Relaxed surfaces of VAuCu2Se4 (P-42c)

Miller indices refer to the conventional cell with roughly a = 5.8 Å, c = 11.3 Å. A slab's termination, or an adsorbate's site, needn't be the most stable one. Unless it was free, the lattice is the bulk crystal's, which may come from another functional.

A (100) slab (4 Au, 8 Cu, 16 Se and 4 V atoms), relaxed in r2SCAN with the first 16 atoms held:
32
Lattice="5.7642 0 0 0 11.2678 0 0 0 24.6355" pbc="T T F"
Cu 0 0 10.162
V 0 2.817 10.162
Cu 2.882 2.817 10.162
Cu 0 5.634 10.162
V 0 8.451 10.162
Au 2.882 8.451 10.162
Se 1.429 1.416 11.438
Se 4.335 4.218 11.438
Se 1.275 7.05 11.591
Se 4.489 9.851 11.591
Au 0 2.817 13.044
Cu 0 8.451 13.044
Se 4.489 7.05 14.497
Se 1.275 9.851 14.497
Se 4.335 1.416 14.651
Se 1.429 4.218 14.651
Au 0 2.817 7.492
Cu 0 8.451 7.59
Se 4.444 6.984 8.692
Se 1.32 9.918 8.692
Se 4.281 1.367 8.851
Se 1.483 4.267 8.851
V 0 2.817 15.929
V 0 8.451 15.917
Cu 0.011 0.014 15.963
Cu 2.882 2.817 15.994
Cu 5.753 5.619 15.963
Au 2.882 8.451 16.017
Se 1.323 1.522 17.284
Se 4.441 4.111 17.284
Se 1.195 7.112 17.364
Se 4.569 9.79 17.364

A (001) slab (4 Au, 8 Cu, 16 Se and 4 V atoms), relaxed in r2SCAN:
32
Lattice="8.1518 0 0 0 8.1518 0 0 0 25.8278" pbc="T T F"
Cu 0 0 7.617
Se 2.247 3.931 8.636
Se 5.905 4.22 8.636
Se 1.972 0.083 8.733
Se 6.18 8.069 8.733
Cu 2.054 2.07 10.094
Au 6.214 2.157 10.068
V 4.076 4.076 10.063
Au 1.938 5.995 10.068
Cu 6.098 6.082 10.094
V 0 0 10.162
Se 0.143 1.912 11.524
Se 4.013 2.152 11.475
Se 4.138 6 11.475
Se 8.009 6.24 11.524
Cu 0 0 12.949
Cu 4.076 4.076 12.878
Se 5.988 3.933 14.304
Se 2.164 4.218 14.304
Se 6.228 0.063 14.353
Se 1.924 8.089 14.353
Cu 6.146 2.022 15.733
V 4.076 4.076 15.666
Cu 2.006 6.13 15.733
V 0 0 15.764
Au 1.919 2.138 15.76
Au 6.233 6.014 15.76
Se 4.158 2.104 17.095
Se 3.993 6.048 17.095
Se 8.007 1.829 17.192
Se 0.145 6.323 17.192
Cu 4.076 4.076 18.211

A (112) slab (8 Au, 16 Cu, 32 Se and 8 V atoms), relaxed in r2SCAN with the first 32 atoms held:
64
Lattice="8.1518 0 0 0 13.9074 0 0 0 26.1181" pbc="T T F"
V 0 6.847 10.582
V 4.076 13.801 10.582
Se 2.164 1.092 11.315
Se 8.043 4.591 11.311
Se 1.912 8.045 11.315
Se 4.185 11.545 11.311
Se 5.988 0.964 11.491
Se 4.185 4.444 11.514
Se 6.239 7.918 11.491
Se 8.043 11.398 11.514
Cu 4.076 2.176 12.233
Au 2.038 5.652 12.233
Cu 6.114 5.652 12.233
Cu 0 9.129 12.233
Au 2.038 12.606 12.233
Cu 6.114 12.606 12.233
V 4.076 4.458 13.885
V 0 11.412 13.885
Se 3.967 2.202 14.613
Se 5.988 5.656 14.617
Se 0.109 9.156 14.613
Se 6.239 12.61 14.617
Se 0.109 2.055 14.817
Se 2.164 5.529 14.794
Se 3.967 9.009 14.817
Se 1.912 12.483 14.794
Cu 2.038 3.263 15.536
Au 6.114 3.263 15.536
Cu 4.076 6.74 15.536
Cu 2.038 10.217 15.536
Au 6.114 10.217 15.536
Cu 0 13.694 15.536
V 0.122 2.268 7.442
V 3.954 9.222 7.442
Se 6.361 3.435 7.818
Se 5.867 10.388 7.818
Se 0.184 0.044 7.897
Se 3.892 6.997 7.897
Se 1.974 3.358 8.155
Se 0.058 6.835 8.219
Se 2.102 10.311 8.155
Se 4.018 13.789 8.219
Cu 2.09 1.082 8.935
Au 6.185 1.084 8.933
Cu 0.02 4.56 8.925
Cu 1.986 8.036 8.935
Au 6.043 8.038 8.933
Cu 4.056 11.514 8.925
V 0.06 2.067 17.192
V 4.016 9.021 17.192
Se 1.977 3.208 17.932
Se 4.113 6.771 17.909
Se 2.099 10.162 17.932
Se 8.114 13.725 17.909
Se 6.33 3.176 18.109
Se 5.898 10.129 18.109
Au 2.318 0.638 18.407
Cu 6.071 0.85 18.414
Cu 0.083 4.576 18.4
Au 1.758 7.591 18.407
Cu 6.157 7.804 18.414
Cu 3.993 11.53 18.4
Se 7.885 6.641 19.384
Se 4.343 13.594 19.384

A (112) slab (8 Au, 16 Cu, 32 Se and 8 V atoms), relaxed in r2SCAN with the first 32 atoms held:
64
Lattice="8.1518 0 0 0 13.9074 0 0 0 26.1181" pbc="T T F"
V 0 6.847 10.582
V 4.076 13.801 10.582
Se 2.164 1.092 11.315
Se 8.043 4.591 11.311
Se 1.912 8.045 11.315
Se 4.185 11.545 11.311
Se 5.988 0.964 11.491
Se 4.185 4.444 11.514
Se 6.239 7.918 11.491
Se 8.043 11.398 11.514
Cu 4.076 2.176 12.233
Au 2.038 5.652 12.233
Cu 6.114 5.652 12.233
Cu 0 9.129 12.233
Au 2.038 12.606 12.233
Cu 6.114 12.606 12.233
V 4.076 4.458 13.885
V 0 11.412 13.885
Se 3.967 2.202 14.613
Se 5.988 5.656 14.617
Se 0.109 9.156 14.613
Se 6.239 12.61 14.617
Se 0.109 2.055 14.817
Se 2.164 5.529 14.794
Se 3.967 9.009 14.817
Se 1.912 12.483 14.794
Cu 2.038 3.263 15.536
Au 6.114 3.263 15.536
Cu 4.076 6.74 15.536
Cu 2.038 10.217 15.536
Au 6.114 10.217 15.536
Cu 0 13.694 15.536
V 0.124 2.268 7.443
V 3.952 9.222 7.443
Se 6.364 3.434 7.826
Se 5.864 10.388 7.826
Se 0.183 0.042 7.902
Se 3.893 6.996 7.902
Se 1.98 3.36 8.143
Se 2.096 10.314 8.143
Se 0.061 6.834 8.219
Se 4.014 13.787 8.219
Cu 2.09 1.086 8.934
Au 6.179 1.082 8.93
Cu 0.027 4.558 8.926
Cu 1.986 8.04 8.934
Au 6.049 8.035 8.93
Cu 4.048 11.512 8.926
V 0.046 2.068 17.193
V 4.03 9.022 17.193
Se 1.943 3.261 17.928
Se 4.08 6.779 17.92
Se 2.133 10.215 17.928
Se 8.148 13.733 17.92
Se 6.278 3.134 18.103
Se 5.95 10.087 18.103
Au 2.345 0.762 18.418
Cu 6.07 0.806 18.416
Cu 0.004 4.518 18.429
Au 1.73 7.715 18.418
Cu 6.158 7.759 18.416
Cu 4.072 11.472 18.429
Se 7.914 6.613 19.363
Se 4.314 13.567 19.363

A (212) slab (10 Au, 20 Cu, 40 Se and 10 V atoms), relaxed in r2SCAN with the first 32 atoms held:
80
Lattice="12.6566 0 0 -2.6252 12.619 0 0 0 25.2239" pbc="T T F"
Se 8.086 3.592 10.721
Se 10.58 6.722 10.724
Se 0.375 10.098 10.783
Se 5.494 0.328 10.912
Cu 9.914 2.062 10.857
Cu -0.235 5.217 10.857
Au 2.273 8.372 10.857
Cu 4.781 11.527 10.857
Se 4.171 4.316 11.968
V 2.273 5.739 12.029
Au 8.601 5.739 12.029
Cu 0.961 12.048 12.029
V 7.289 12.048 12.029
Se 1.677 0.861 12.11
Se 6.623 7.367 12.172
Se 9.117 10.54 12.156
Se 10.58 1.456 13.068
Se 0.375 4.832 13.128
Se 5.461 10.945 13.065
Au 2.273 3.106 13.201
Cu 4.781 6.261 13.201
Cu 7.289 9.415 13.201
Cu 9.797 12.57 13.201
Se 2.869 7.681 13.256
Se 1.546 11.669 14.312
V 2.273 0.473 14.373
Au 8.601 0.473 14.373
Cu 0.961 6.782 14.373
V 7.289 6.782 14.373
Se 6.623 2.101 14.516
Se 9.117 5.274 14.5
Se -0.948 8.214 14.454
Se 6.696 2.346 7.131
Se 9.242 5.261 7.425
Se -0.891 8.389 7.371
Se 1.62 11.44 7.4
V 9.984 9.799 7.5
V 4.906 3.7 7.555
Au 11.146 3.688 7.582
Cu 3.434 10.104 7.636
Se -2.125 11.906 8.172
Se 8.089 8.801 8.277
Se 2.967 2.813 8.358
Au 4.912 1.049 8.515
Cu 7.405 4.193 8.504
Se 5.476 5.677 8.519
Cu 9.946 7.266 8.492
Cu -0.239 10.432 8.5
Cu 3.582 4.724 9.699
V 9.916 4.689 9.713
Se 4.226 9.55 9.679
V 2.254 11.022 9.719
Au 8.603 10.971 9.667
Se 9.261 0.002 9.822
Se 1.668 6.136 9.766
Se 11.812 3.127 9.886
Se 5.447 5.664 15.387
Se 7.793 8.75 15.502
Se -2.225 12.118 15.46
Cu 4.794 0.987 15.602
Se 2.847 2.409 15.609
Cu 7.324 4.15 15.587
Cu 9.779 7.319 15.609
Au -0.242 10.433 15.678
Cu 0.788 1.606 16.352
Au 5.299 7.92 16.432
Se 1.538 6.165 16.594
V 7.33 1.604 16.729
V -0.228 7.715 16.663
Se 9.19 0.122 16.857
Cu 2.607 8.258 17.161
Cu 4.537 11.638 17.407
Cu 9.905 2.348 17.466
Au -0.76 4.91 17.487
Se 5.548 0.633 17.829
Se 7.933 3.557 17.804
Se 10.579 6.98 17.828
Se 0.666 9.492 17.848
Se -0.509 2.546 17.99
Se 4.366 9.462 18.057
